Relaxed point defects in AlCdSnGaAs4 (I-4)

Each is one defect in a periodic cell, named by the atoms that it adds and removes. Nearby atoms may have rearranged, and its site needn't be the most stable one. Unless it was free, the lattice is the bulk crystal's, which may come from another functional.

One As vacancy (Al6As23Cd6Ga6Sn6, charge -3), relaxed in r2SCAN:
47
Lattice="2.9436 -8.8307 -5.8557 2.9436 8.8307 -5.8557 8.8307 -2.9436 5.8557" pbc="T T T"
Sn 5.902 -2.972 -8.801
As 10.175 -1.526 -7.352
As 7.488 -4.424 -7.318
As 4.261 -1.481 -7.34
As 7.533 1.478 -7.305
As 4.35 4.454 -7.274
Al 8.805 -2.957 -5.86
Cd 5.903 -0.059 -5.861
Al 2.985 2.901 -5.882
Cd 5.812 -5.832 -5.848
Al 8.862 2.961 -5.798
As 10.336 -4.343 -4.495
As 7.369 -7.43 -4.443
As 4.379 -4.195 -4.368
As 7.45 -1.573 -4.388
As 13.287 -1.641 -4.436
As 4.428 1.583 -4.422
As 10.328 1.561 -4.429
As 4.45 7.47 -4.442
As 7.317 4.089 -4.258
Ga 5.931 -8.819 -2.961
Ga 11.751 -2.955 -2.974
Sn 2.97 -0.011 -2.952
Sn 2.958 -5.889 -2.922
Sn 8.795 -5.82 -2.926
Ga 5.927 -2.827 -2.923
Ga 11.733 2.918 -2.916
Sn 8.664 0.241 -2.718
Ga 5.896 2.495 -2.513
As 10.482 -1.402 -1.571
As 10.442 -7.348 -1.494
As 1.285 1.414 -1.462
As 7.208 -4.345 -1.403
As 4.755 -1.229 -1.396
As 10.268 4.222 -1.36
Al 6.198 0.646 -0.241
Cd 8.365 2.38 -0.109
Cd 8.834 -8.862 -0.042
Al 11.729 -5.86 -0.008
Cd 3.17 -2.943 0.044
Cd 8.872 -2.783 -0.007
Al 11.729 5.769 -0.037
As 7.27 -1.17 1.337
As 10.33 1.321 1.397
As 10.253 -4.531 1.456
Sn 5.93 -2.997 2.848
Ga 8.841 -0.024 2.862

One As vacancy (Al6As23Cd6Ga6Sn6, charge +1), relaxed in r2SCAN:
47
Lattice="2.9436 -8.8307 -5.8557 2.9436 8.8307 -5.8557 8.8307 -2.9436 5.8557" pbc="T T T"
Sn 5.85 -2.935 -8.806
Ga 8.799 -0.01 -8.786
As 7.488 -4.385 -7.265
As 10.16 -1.452 -7.309
As 4.272 -1.449 -7.321
As 7.497 1.48 -7.32
As 4.288 4.411 -7.339
Cd 5.848 -5.912 -5.885
Al 2.978 -2.937 -5.86
Cd 5.982 -0.088 -5.854
Al 8.849 -2.888 -5.819
Cd 11.741 0.006 -5.808
As 10.291 -4.34 -4.464
As 7.423 4.312 -4.467
As 7.352 -7.467 -4.393
As 4.445 -4.266 -4.417
As 13.262 -1.62 -4.434
As 4.457 1.573 -4.441
As 10.241 1.56 -4.351
As 4.415 7.466 -4.432
As 7.487 -1.53 -4.294
Ga 5.651 3.287 -3.216
Sn 2.959 -5.887 -2.955
Ga 5.978 -2.947 -2.985
Ga 11.766 -2.94 -2.977
Sn 8.857 -5.895 -2.897
Sn 2.929 0.019 -2.941
Sn 8.822 5.894 -2.892
Sn 8.649 0.261 -2.589
As 4.623 -1.432 -1.527
As 10.435 -1.447 -1.527
As 10.437 4.373 -1.492
As 10.442 -7.366 -1.413
As 7.241 -4.429 -1.448
As 1.308 1.429 -1.45
Cd 8.908 -2.954 -0.063
Cd 2.961 -2.913 -0.079
Al 11.801 -0.055 -0.063
Al 5.944 -5.937 -0.011
Cd 8.905 2.896 0.018
Al 11.754 5.844 0.002
Al 5.722 -0.226 0.24
As 10.331 -4.56 1.434
As 10.327 1.239 1.437
As 7.422 -1.385 1.467
Ga 8.831 -5.918 2.859
Ga 8.821 0.007 2.968

One As vacancy (Al6As23Cd6Ga6Sn6, charge -1), loosely relaxed in r2SCAN:
47
Lattice="2.9436 -8.8307 -5.8557 2.9436 8.8307 -5.8557 8.8307 -2.9436 5.8557" pbc="T T T"
Sn 5.902 -2.962 -8.823
As 4.318 -1.493 -7.314
As 10.164 -1.477 -7.346
As 7.504 1.483 -7.295
As 4.312 4.427 -7.288
As 7.466 -4.35 -7.237
Cd 5.781 -5.833 -5.868
Al 8.827 -2.888 -5.809
Cd 5.952 -0.06 -5.803
Al 3.046 2.862 -5.843
Al 8.834 2.929 -5.771
Cd 6.011 5.773 -5.761
As 10.307 -4.371 -4.495
As 4.441 7.468 -4.458
As 7.298 -7.441 -4.441
As 4.371 -4.215 -4.386
As 13.292 -1.637 -4.444
As 10.329 1.544 -4.405
As 7.516 -1.495 -4.252
As 4.484 1.563 -4.296
As 7.293 4.041 -4.185
Ga 11.819 -3.003 -2.986
Sn 2.912 -0.06 -2.977
Ga 5.87 -8.822 -2.938
Sn 2.95 -5.885 -2.923
Sn 8.774 -5.871 -2.933
Ga 5.928 -2.875 -2.949
Sn 8.859 0.237 -2.568
Ga 5.777 2.522 -2.323
As 10.405 4.449 -1.569
As 10.429 -7.355 -1.5
As 10.566 -1.508 -1.491
As 1.297 1.45 -1.525
As 7.182 -4.399 -1.422
As 4.588 -1.412 -1.438
Al 5.838 0.437 -0.333
Cd 8.844 2.816 -0.186
Cd 8.827 -2.844 -0.059
Cd 8.845 -8.861 -0.028
Al 11.752 -5.879 -0.038
As 7.274 -1.127 1.212
As 10.251 -4.548 1.379
As 10.335 1.279 1.378
Sn 5.839 -2.888 2.761
Ga 8.783 -0.005 2.839
Ga 8.834 -5.912 2.875
Al 8.837 -2.977 5.808

One As vacancy (Al6As23Cd6Ga6Sn6, charge -2, atomic moments summing to 0.5 μB), loosely relaxed in r2SCAN:
47
Lattice="2.9436 -8.8307 -5.8557 2.9436 8.8307 -5.8557 8.8307 -2.9436 5.8557" pbc="T T T"
Sn 5.874 -2.968 -8.838
As 10.167 -1.508 -7.35
As 7.443 -4.374 -7.277
As 4.29 -1.49 -7.321
As 7.522 1.484 -7.3
As 4.343 4.444 -7.276
Al 3.016 2.893 -5.855
Cd 5.789 -5.848 -5.846
Al 8.815 -2.929 -5.834
Cd 5.922 -0.046 -5.833
Al 8.858 2.945 -5.789
As 10.324 -4.383 -4.516
As 4.436 7.47 -4.451
As 7.336 -7.432 -4.424
As 4.386 -4.199 -4.364
As 13.288 -1.64 -4.441
As 10.358 1.565 -4.437
As 7.481 -1.535 -4.329
As 4.466 1.592 -4.339
As 7.315 4.094 -4.247
Ga 11.794 -3.001 -2.993
Ga 5.896 -8.826 -2.948
Sn 2.956 -5.886 -2.924
Sn 8.79 -5.838 -2.921
Ga 5.936 -2.839 -2.92
Sn 2.953 -0.022 -2.942
Ga 11.75 2.925 -2.926
Sn 8.826 0.204 -2.68
Ga 5.872 2.642 -2.473
As 10.446 -7.346 -1.491
As 10.556 -1.478 -1.527
As 1.275 1.419 -1.479
As 7.205 -4.362 -1.401
As 4.714 -1.272 -1.401
As 10.275 4.267 -1.415
Cd 8.39 2.431 -0.29
Al 6.074 0.567 -0.225
Cd 8.849 -8.866 -0.051
Al 11.742 -5.867 -0.005
Cd 3.13 -2.961 0.048
Cd 8.866 -2.812 -0.02
Al 11.725 5.784 -0.044
As 7.287 -1.163 1.307
As 10.284 1.315 1.345
As 10.26 -4.532 1.445
Sn 5.901 -2.954 2.831
Ga 8.826 -0.009 2.86

One Cd vacancy (Al6As24Cd5Ga6Sn6, charge -2), relaxed in r2SCAN:
47
Lattice="2.9436 -8.8307 -5.8557 2.9436 8.8307 -5.8557 8.8307 -2.9436 5.8557" pbc="T T T"
Al 5.897 0.004 -11.685
Sn 5.84 -2.887 -8.691
Ga 8.763 0.062 -8.693
Sn 5.95 2.904 -8.724
As 7.528 -4.406 -7.329
As 10.152 -1.476 -7.287
As 4.271 4.393 -7.312
As 4.477 -1.295 -7.097
As 7.308 1.317 -7.122
Cd 5.897 -5.868 -5.869
Al 3.008 -2.873 -5.895
Al 8.778 2.89 -5.923
Al 8.791 -2.912 -5.792
Al 2.999 2.903 -5.8
As 7.208 -1.449 -4.606
As 4.572 1.424 -4.614
As 7.346 -7.511 -4.391
As 4.397 -4.272 -4.41
As 10.322 -4.262 -4.386
As 13.259 -1.611 -4.376
As 10.267 1.613 -4.418
As 7.362 4.256 -4.431
As 4.414 7.494 -4.378
Ga 5.949 -2.89 -3.028
Sn 8.774 -0.069 -2.997
Sn 2.996 0.059 -3.008
Ga 5.811 2.885 -3.019
Sn 8.831 -5.879 -2.935
Sn 8.806 5.885 -2.93
Ga 11.842 -2.993 -2.821
As 7.19 -4.422 -1.476
As 4.555 -1.467 -1.493
As 10.445 -1.441 -1.455
As 1.341 1.455 -1.461
As 7.205 1.46 -1.489
As 10.446 4.426 -1.451
As 10.464 -7.327 -1.445
Cd 8.845 -8.827 0.014
Cd 8.831 -2.955 -0.026
Cd 2.939 -2.933 -0.017
Al 5.871 0.003 -0.017
Cd 8.814 2.922 -0.013
As 10.318 -4.559 1.443
As 7.347 -1.332 1.44
As 10.336 1.344 1.459
Ga 8.83 -5.9 2.916
Ga 8.84 0.01 2.924

One Ga vacancy (Al6As24Cd6Ga5Sn6, charge -3), relaxed in r2SCAN:
47
Lattice="2.9436 -8.8307 -5.8557 2.9436 8.8307 -5.8557 8.8307 -2.9436 5.8557" pbc="T T T"
Sn 5.888 2.946 -8.764
Sn 5.914 -2.958 -8.71
As 10.166 -1.489 -7.322
As 4.262 -1.444 -7.29
As 7.502 1.48 -7.279
As 4.274 4.397 -7.264
Cd 5.99 -5.789 -5.957
Al 8.728 -2.961 -5.917
Cd 11.756 -0.003 -5.863
Cd 5.771 0.113 -5.758
Al 2.986 2.866 -5.779
Al 8.801 3.02 -5.802
Cd 5.987 5.802 -5.781
As 10.282 -4.271 -4.469
As 7.373 -7.504 -4.447
As 4.417 -4.29 -4.425
As 7.352 -1.58 -4.423
As 13.259 -1.619 -4.412
As 10.279 1.595 -4.398
As 4.415 7.479 -4.414
As 7.286 4.133 -4.263
As 4.497 1.783 -4.208
Sn 8.829 -5.881 -2.964
Sn 2.993 0.049 -2.998
Sn 8.786 5.832 -3.008
Ga 5.889 -8.82 -2.936
Ga 11.744 -2.962 -2.946
Ga 5.88 -2.91 -2.938
Ga 11.753 2.919 -2.898
Sn 8.774 0.023 -2.849
As 7.077 1.505 -1.601
As 4.682 4.376 -1.637
As 10.443 -7.348 -1.463
As 7.221 -4.421 -1.468
As 10.463 -1.465 -1.46
As 4.532 -1.467 -1.44
As 1.359 1.458 -1.442
As 10.413 4.417 -1.44
Cd 8.735 2.824 -0.087
Al 11.765 -5.874 0.008
Cd 8.844 -2.945 -0.008
Al 0.014 -0.015 -0.006
Al 5.975 0.015 -0.043
As 10.315 1.36 1.44
As 10.293 -4.575 1.476
As 7.369 -1.338 1.467
Ga 8.868 -0.001 2.921

One Ga vacancy (Al6As24Cd6Ga5Sn6, charge -2, atomic moments summing to 0.6 μB), loosely relaxed in r2SCAN:
47
Lattice="2.9436 -8.8307 -5.8557 2.9436 8.8307 -5.8557 8.8307 -2.9436 5.8557" pbc="T T T"
Ga 8.826 0.005 -8.781
Sn 5.912 -2.952 -8.727
As 7.609 -4.456 -7.475
As 10.17 -1.483 -7.315
As 4.266 -1.432 -7.292
As 7.496 1.481 -7.276
As 4.289 4.395 -7.268
Cd 5.977 -5.797 -5.949
Al 8.744 -2.958 -5.92
Cd 5.756 0.135 -5.761
Al 2.992 2.861 -5.817
Al 8.787 3.029 -5.813
Cd 5.993 5.775 -5.761
As 10.278 -4.265 -4.454
As 7.355 -7.503 -4.436
As 4.416 -4.283 -4.43
As 7.337 -1.577 -4.439
As 13.263 -1.617 -4.415
As 10.284 1.608 -4.41
As 4.424 7.474 -4.413
As 4.473 1.792 -4.172
As 7.282 4.087 -4.197
Sn 8.824 -5.885 -2.961
Ga 11.752 -2.954 -2.957
Sn 2.97 0.033 -2.99
Sn 8.783 5.845 -3.008
Sn 2.954 -5.887 -2.919
Ga 5.882 -2.915 -2.946
Sn 8.793 0.018 -2.902
Ga 11.76 2.921 -2.901
As 10.443 -7.346 -1.467
As 7.217 -4.419 -1.471
As 10.447 -1.475 -1.464
As 7.157 1.501 -1.54
As 10.426 4.426 -1.451
As 4.521 -1.489 -1.44
As 1.354 1.464 -1.445
Cd 8.782 2.881 -0.056
Cd 8.825 -8.831 -0.011
Al 11.769 -5.873 -0.007
Cd 8.837 -2.953 -0.012
Al 0.019 -0.011 -0.012
Al 5.924 0.013 -0.05
As 7.366 -1.332 1.442
As 10.326 1.335 1.44
As 10.291 -4.581 1.467
Ga 8.851 -0.004 2.918

One Al vacancy (Al5As24Cd6Ga6Sn6, charge -3), loosely relaxed in r2SCAN:
47
Lattice="2.9436 -8.8307 -5.8557 2.9436 8.8307 -5.8557 8.8307 -2.9436 5.8557" pbc="T T T"
Sn 5.964 -2.9 -8.843
Ga 8.783 -0.109 -8.841
Sn 5.788 2.904 -8.827
As 7.503 1.483 -7.353
As 7.483 -4.44 -7.296
As 4.269 -1.5 -7.335
As 10.179 -1.482 -7.292
As 4.284 4.45 -7.287
Cd 5.775 -5.995 -5.98
Al 8.85 -2.972 -5.857
Al 2.946 -2.947 -5.854
Cd 5.892 -0.01 -5.908
Al 8.813 2.927 -5.87
Al 2.948 2.981 -5.851
Cd 11.847 -0.096 -5.734
Cd 5.815 5.994 -5.737
As 13.438 -1.785 -4.522
As 4.223 7.671 -4.516
As 7.337 -7.509 -4.426
As 4.403 -4.32 -4.42
As 10.324 -4.294 -4.409
As 7.361 -1.629 -4.415
As 4.419 1.602 -4.433
As 10.302 1.616 -4.409
As 7.369 4.29 -4.424
Ga 11.837 -2.861 -2.992
Sn 8.843 -5.92 -2.942
Ga 5.856 -2.961 -2.932
Sn 8.83 0 -2.93
Sn 2.892 0.07 -2.888
Ga 5.89 2.948 -2.947
Sn 8.884 5.822 -2.857
Ga 11.689 3.014 -2.838
As 7.225 -4.43 -1.455
As 4.537 -1.461 -1.459
As 10.442 -7.386 -1.436
As 10.445 -1.464 -1.443
As 1.148 1.252 -1.354
As 7.232 1.478 -1.441
As 10.625 4.635 -1.314
Cd 8.937 3.026 -0.116
Cd 8.827 -2.951 0.035
Al 5.888 -0.011 0.008
As 10.32 -4.572 1.47
As 7.346 -1.324 1.477
As 10.304 1.354 1.451
Ga 8.926 -0.05 2.99

One Al vacancy (Al5As24Cd6Ga6Sn6, charge -2, atomic moments summing to 0.6 μB), loosely relaxed in r2SCAN:
47
Lattice="2.9436 -8.8307 -5.8557 2.9436 8.8307 -5.8557 8.8307 -2.9436 5.8557" pbc="T T T"
Sn 5.913 -2.907 -8.811
Ga 8.791 -0.041 -8.814
Sn 5.842 2.908 -8.792
As 7.485 -4.433 -7.309
As 4.262 -1.504 -7.296
As 10.172 -1.503 -7.303
As 7.508 1.482 -7.307
As 4.263 4.442 -7.306
Cd 5.775 -5.989 -6.003
Al 8.842 -2.977 -5.851
Cd 5.89 -0.018 -5.88
Al 2.948 2.976 -5.851
Al 2.934 -2.958 -5.832
Cd 11.862 -0.108 -5.803
Cd 5.797 6.005 -5.811
As 13.476 -1.829 -4.471
As 4.193 7.707 -4.464
As 7.338 -7.493 -4.432
As 4.412 -4.328 -4.42
As 10.325 -4.31 -4.413
As 7.357 -1.637 -4.406
As 4.417 1.607 -4.433
As 10.319 1.588 -4.412
As 7.348 4.314 -4.433
Ga 11.831 -2.913 -2.964
Ga 5.891 2.948 -2.954
Sn 8.837 -5.917 -2.935
Ga 5.852 -2.967 -2.928
Sn 8.824 -0.007 -2.928
Sn 2.891 0.074 -2.898
Ga 11.689 3.017 -2.861
Sn 8.892 5.826 -2.881
As 7.229 -4.422 -1.452
As 10.454 -1.465 -1.454
As 4.537 -1.442 -1.463
As 10.457 -7.387 -1.442
As 1.149 1.248 -1.362
As 7.233 1.484 -1.445
As 10.619 4.629 -1.335
Cd 8.937 3.026 -0.128
Al 5.887 -5.888 -0.008
Cd 8.836 -2.944 0.026
Al 5.891 -0.002 0.005
As 10.297 1.355 1.44
As 10.314 -4.566 1.469
As 7.352 -1.318 1.468
Ga 8.928 -0.054 2.98

One Sn vacancy (Al6As24Cd6Ga6Sn5, charge -4), relaxed in r2SCAN:
47
Lattice="2.9436 -8.8307 -5.8557 2.9436 8.8307 -5.8557 8.8307 -2.9436 5.8557" pbc="T T T"
Sn 5.879 -2.906 -8.781
Ga 8.76 0.051 -8.673
As 7.406 1.668 -7.531
As 4.383 4.205 -7.504
As 7.483 -4.43 -7.306
As 10.188 -1.473 -7.3
As 4.261 -1.437 -7.305
Cd 6.021 0.109 -6.005
Cd 5.748 5.774 -5.98
Al 8.828 -2.935 -5.863
Al 8.808 2.791 -5.932
Al 2.98 3.068 -5.924
Al 3.069 -2.962 -5.77
Cd 5.773 -5.758 -5.731
Al 14.612 -2.9 -5.745
Cd 11.877 -0.136 -5.726
As 4.404 1.615 -4.463
As 7.383 4.25 -4.481
As 7.332 -7.504 -4.41
As 10.276 -4.271 -4.389
As 7.349 -1.592 -4.424
As 10.356 1.627 -4.414
As 4.441 7.488 -4.425
As 4.212 -4.382 -4.202
As 13.459 -1.476 -4.189
Ga 5.811 -3.002 -3.044
Ga 11.863 -2.863 -3.036
Sn 8.874 0.003 -2.97
Ga 5.886 2.951 -2.974
Sn 8.812 -5.903 -2.911
Sn 2.937 0.023 -2.926
Sn 8.806 5.846 -2.921
Ga 11.85 2.861 -2.811
As 7.185 -4.428 -1.453
As 4.544 -1.484 -1.452
As 10.46 -1.462 -1.455
As 7.22 1.456 -1.47
As 10.466 4.43 -1.459
As 10.43 -7.329 -1.379
As 1.32 1.461 -1.392
Cd 8.836 -2.96 -0.023
Al 5.861 0.004 0.002
Cd 8.831 2.962 -0.003
As 10.311 -4.564 1.46
As 7.341 -1.338 1.457
As 10.285 1.318 1.477
Ga 8.804 0.008 2.994

One Sn vacancy (Al6As24Cd6Ga6Sn5, charge -3, atomic moments summing to 0.5 μB), relaxed in r2SCAN:
47
Lattice="2.9436 -8.8307 -5.8557 2.9436 8.8307 -5.8557 8.8307 -2.9436 5.8557" pbc="T T T"
Sn 5.877 -2.912 -8.78
Ga 8.798 0.028 -8.783
As 4.349 4.235 -7.484
As 7.47 1.548 -7.431
As 7.485 -4.427 -7.311
As 4.236 -1.477 -7.295
As 10.185 -1.445 -7.292
Cd 5.926 0.068 -5.962
Cd 5.765 5.789 -5.992
Al 8.826 -2.931 -5.876
Al 14.602 -2.9 -5.769
Cd 5.769 -5.74 -5.744
Al 3.054 -3.003 -5.748
Cd 11.901 -0.144 -5.724
As 7.368 4.278 -4.466
As 7.351 -7.482 -4.442
As 10.273 -4.267 -4.391
As 7.362 -1.578 -4.436
As 4.383 1.629 -4.449
As 10.352 1.604 -4.44
As 4.421 7.478 -4.449
As 4.219 -4.421 -4.153
As 13.479 -1.493 -4.159
Ga 5.811 -2.98 -3.057
Ga 11.854 -2.873 -3.034
Sn 8.873 0.007 -2.961
Ga 5.885 2.949 -2.97
Sn 8.82 -5.902 -2.907
Sn 2.932 0.019 -2.915
Sn 8.811 5.872 -2.927
Ga 11.83 2.876 -2.843
As 7.206 -4.391 -1.472
As 4.552 -1.479 -1.456
As 10.463 -1.465 -1.46
As 7.224 1.462 -1.472
As 10.449 4.43 -1.47
As 10.433 -7.344 -1.377
As 1.321 1.462 -1.391
Al 5.887 -5.947 -0.065
Al 11.791 0.124 -0.06
Cd 8.853 -2.954 -0.013
Al 5.878 0 -0.01
Cd 8.828 2.967 -0.003
As 10.316 -4.57 1.464
As 7.351 -1.334 1.454
As 10.275 1.328 1.478
Ga 8.812 0.005 2.99

One interstitial As atom (Al6As25Cd6Ga6Sn6, charge +1), loosely relaxed in r2SCAN:
49
Lattice="2.9436 -8.8307 -5.8557 2.9436 8.8307 -5.8557 8.8307 -2.9436 5.8557" pbc="T T T"
Ga 8.702 0.045 -8.804
Sn 5.898 -3.019 -8.702
Sn 5.822 2.975 -8.72
As 7.855 -4.369 -7.362
As 10.162 -1.428 -7.393
As 7.469 1.517 -7.288
As 4.234 4.447 -7.273
As 4.332 -1.499 -7.245
Cd 4.923 -5.943 -5.874
Al 8.997 -2.879 -5.766
Cd 5.945 -0.032 -5.81
Al 2.988 2.925 -5.826
As 10.387 1.602 -4.463
As 7.469 4.311 -4.526
As 10.45 -4.272 -4.401
As 7.476 -1.598 -4.386
As 13.267 -1.614 -4.4
As 4.487 1.623 -4.398
As 4.378 7.437 -4.403
As 7.514 -7.498 -4.34
As 4.327 -4.147 -4.259
Ga 6.15 2.891 -3.059
Sn 8.945 -5.796 -2.907
Ga 11.882 -2.966 -2.882
Ga 6.01 -2.91 -2.902
Sn 2.987 0.032 -2.917
Sn 9.024 -0.029 -2.925
As 0.993 1.221 -1.646
As 10.474 -7.346 -1.456
As 7.293 -4.412 -1.455
As 4.582 -1.473 -1.469
As 7.351 1.375 -1.528
As 10.343 4.335 -1.468
As 10.553 -1.523 -1.427
As 4.344 2.238 -0.781
Cd 8.87 -8.862 -0.055
Al 5.938 0.002 -0.073
Al 5.98 -5.904 -0.039
Al 11.744 -5.845 0.03
Cd 2.954 -2.927 -0.032
Cd 8.885 -2.933 0.005
Cd 8.84 2.824 0.016
Al 11.657 5.748 0.028
As 7.336 -1.351 1.37
As 10.314 -4.52 1.472
As 10.34 1.267 1.49
Ga 8.738 0.005 2.846
Ga 8.83 -5.862 2.914
Sn 5.907 -2.935 2.896

One interstitial As atom (Al6As25Cd6Ga6Sn6, charge +3), loosely relaxed in r2SCAN:
49
Lattice="2.9436 -8.8307 -5.8557 2.9436 8.8307 -5.8557 8.8307 -2.9436 5.8557" pbc="T T T"
Sn 5.837 -2.969 -8.804
Ga 8.729 -0.038 -8.711
Sn 5.806 2.938 -8.688
As 7.624 -4.436 -7.405
As 4.295 -1.502 -7.277
As 10.121 -1.526 -7.311
As 7.484 1.501 -7.27
As 4.249 4.429 -7.241
Al 3.048 -8.817 -5.765
Cd 11.743 -0.07 -5.837
Cd 5.922 -0.035 -5.836
Al 2.967 2.924 -5.82
Al 8.878 -2.973 -5.745
Cd 5.634 -5.653 -5.323
As 7.515 4.357 -4.497
As 7.349 -7.508 -4.429
As 10.394 -4.292 -4.41
As 7.389 -1.626 -4.382
As 13.299 -1.607 -4.406
As 10.327 1.579 -4.396
As 4.445 7.431 -4.371
As 4.456 1.622 -4.336
As 4.172 -4.05 -4.185
Sn 2.961 -0.268 -3.125
Sn 8.896 -5.862 -2.964
Ga 6.214 2.941 -3.045
Ga 11.844 -2.958 -2.921
Ga 5.965 -2.924 -2.865
Sn 8.928 -0.06 -2.924
Ga 11.757 2.911 -2.903
As 1.47 1.411 -1.562
As 10.396 -7.44 -1.48
As 7.269 -4.46 -1.489
As 10.564 4.525 -1.469
As 4.592 -1.472 -1.437
As 10.522 -1.511 -1.433
As 7.368 1.452 -1.45
As 4.027 1.939 -1.383
Al 11.683 -5.897 -0.09
Cd 8.781 -2.882 -0.063
Cd 8.945 3.023 -0.051
Al 5.977 -5.914 -0.013
Cd 2.966 -2.947 -0.017
Al 5.946 0.03 -0.041
As 10.158 -4.631 1.325
As 7.371 -1.301 1.448
As 10.314 1.331 1.409
Sn 5.944 -2.898 2.944
Ga 8.861 0.053 2.881

One interstitial As atom (Al6As25Cd6Ga6Sn6, charge -1), loosely relaxed in r2SCAN:
49
Lattice="2.9436 -8.8307 -5.8557 2.9436 8.8307 -5.8557 8.8307 -2.9436 5.8557" pbc="T T T"
Sn 5.854 -2.938 -8.754
Sn 5.86 2.953 -8.774
Ga 8.77 -0.015 -8.682
As 7.414 -4.381 -7.32
As 4.306 -1.487 -7.284
As 7.443 1.496 -7.256
As 4.259 4.453 -7.313
As 10.111 -1.515 -7.237
Cd 5.892 -5.933 -5.822
Al 8.816 -3.032 -5.845
Cd 5.844 0.023 -5.813
As 7.328 -1.676 -4.485
As 10.369 1.622 -4.519
As 4.303 1.659 -4.504
As 4.396 -4.285 -4.408
As 13.275 -1.631 -4.424
As 7.377 4.321 -4.437
As 4.403 7.497 -4.373
As 7.284 -7.584 -4.315
As 10.318 -4.262 -4.346
Sn 9.043 -0.211 -3.175
Ga 5.735 3.059 -3.113
Sn 2.935 0.036 -2.96
Sn 8.809 -5.915 -2.945
Ga 11.872 -3.022 -2.931
Ga 5.882 -2.945 -2.931
Sn 8.811 5.911 -2.878
As 10.469 -7.355 -1.486
As 7.219 -4.418 -1.465
As 10.564 -1.592 -1.527
As 4.574 -1.41 -1.505
As 1.326 1.481 -1.478
As 10.49 4.435 -1.485
As 6.449 2.25 -1.022
As 8.276 0.511 -0.922
Cd 8.892 -8.866 -0.079
Al 11.659 0.052 -0.083
Cd 8.865 3.081 -0.054
Al 5.879 -5.866 -0.009
Al 11.769 -5.884 -0.006
Cd 2.963 -2.876 -0.025
Cd 8.802 -2.881 -0.036
Al 0.042 0 -0.001
Al 5.867 0.079 -0.049
As 10.298 -4.522 1.406
As 7.267 -1.33 1.447
As 10.286 1.403 1.44
Ga 8.844 -5.88 2.88
Ga 8.828 0 2.869

One interstitial As atom (Al6As25Cd6Ga6Sn6, charge -3), loosely relaxed in r2SCAN:
49
Lattice="2.9436 -8.8307 -5.8557 2.9436 8.8307 -5.8557 8.8307 -2.9436 5.8557" pbc="T T T"
Sn 5.835 -2.956 -8.901
As 7.366 -4.418 -7.4
As 9.962 -1.532 -7.375
As 4.349 -1.565 -7.26
As 7.476 1.451 -7.293
As 4.257 4.418 -7.345
Cd 5.814 -6.009 -5.931
Al 14.567 -2.946 -5.882
Cd 11.715 -0.171 -5.928
Cd 5.849 5.897 -5.872
Al 8.847 -3.218 -5.826
Al 3.016 -3.074 -5.847
Cd 5.967 -0.106 -5.81
Al 8.801 2.927 -5.847
As 11.129 -3.608 -5.027
As 9.167 -5.561 -4.839
As 4.395 1.547 -4.454
As 10.313 1.56 -4.481
As 4.314 7.522 -4.493
As 7.278 -7.493 -4.414
As 4.493 -4.31 -4.379
As 7.453 -1.78 -4.41
As 7.29 4.233 -4.423
As 13.228 -1.624 -4.296
Ga 5.829 -8.815 -3.021
Sn 2.882 -0.03 -2.953
Sn 8.82 -0.044 -3.004
Sn 2.97 -5.883 -2.938
Ga 5.906 -2.971 -2.892
Ga 5.809 2.92 -2.933
Sn 8.725 5.892 -2.943
Ga 11.674 -3.077 -2.746
Sn 9.555 -5.069 -2.363
As 10.435 4.371 -1.596
As 4.521 -1.488 -1.506
As 1.203 1.423 -1.527
As 7.177 1.389 -1.529
As 10.436 -7.428 -1.38
As 7.127 -4.391 -1.358
As 10.374 -1.444 -1.405
Cd 8.864 2.809 -0.114
Al 5.726 0.048 -0.002
Al 11.773 -0.007 -0.026
Cd 8.698 -2.867 0.083
As 10.332 -4.577 1.326
As 10.257 1.26 1.41
As 7.219 -1.268 1.461
Ga 8.862 -5.888 2.81
Ga 8.732 0.013 2.924

One interstitial As atom (Al6As25Cd6Ga6Sn6, charge +2, atomic moments summing to 0.5 μB), relaxed in r2SCAN:
49
Lattice="2.9436 -8.8307 -5.8557 2.9436 8.8307 -5.8557 8.8307 -2.9436 5.8557" pbc="T T T"
Sn 5.857 -3.021 -8.751
Ga 8.697 -0.013 -8.784
Sn 5.807 2.965 -8.696
As 7.778 -4.396 -7.383
As 10.142 -1.464 -7.366
As 4.325 -1.511 -7.259
As 7.496 1.514 -7.304
As 4.232 4.451 -7.26
Cd 5.95 -0.028 -5.853
Cd 11.779 -0.042 -5.884
Al 14.658 -3.031 -5.803
Al 8.946 -2.915 -5.761
Al 2.981 2.922 -5.832
Cd 5.02 -5.864 -5.73
As 7.484 4.325 -4.521
As 7.462 -7.495 -4.398
As 10.433 -4.274 -4.41
As 7.438 -1.605 -4.396
As 13.271 -1.605 -4.398
As 4.501 1.623 -4.416
As 10.37 1.605 -4.436
As 4.386 7.416 -4.401
As 4.254 -4.088 -4.205
Ga 6.167 2.896 -3.077
Sn 3.031 -0.03 -2.976
Sn 8.924 -5.805 -2.936
Ga 11.873 -2.965 -2.893
Ga 6.009 -2.914 -2.888
Sn 8.993 -0.046 -2.945
As 1.156 1.284 -1.593
As 10.433 -7.363 -1.458
As 7.291 -4.421 -1.462
As 7.368 1.398 -1.506
As 10.417 4.398 -1.467
As 4.602 -1.482 -1.45
As 10.539 -1.515 -1.436
As 4.311 2.122 -0.911
Al 5.983 -0.026 -0.055
Al 5.984 -5.904 -0.033
Al 11.707 -5.84 0.002
Cd 2.963 -2.936 -0.032
Cd 8.856 -2.907 -0.015
Cd 8.881 2.892 -0.002
As 10.279 -4.513 1.448
As 7.36 -1.346 1.433
As 10.319 1.264 1.465
Ga 8.836 -5.867 2.921
Sn 5.908 -2.933 2.919
Ga 8.774 0.015 2.891
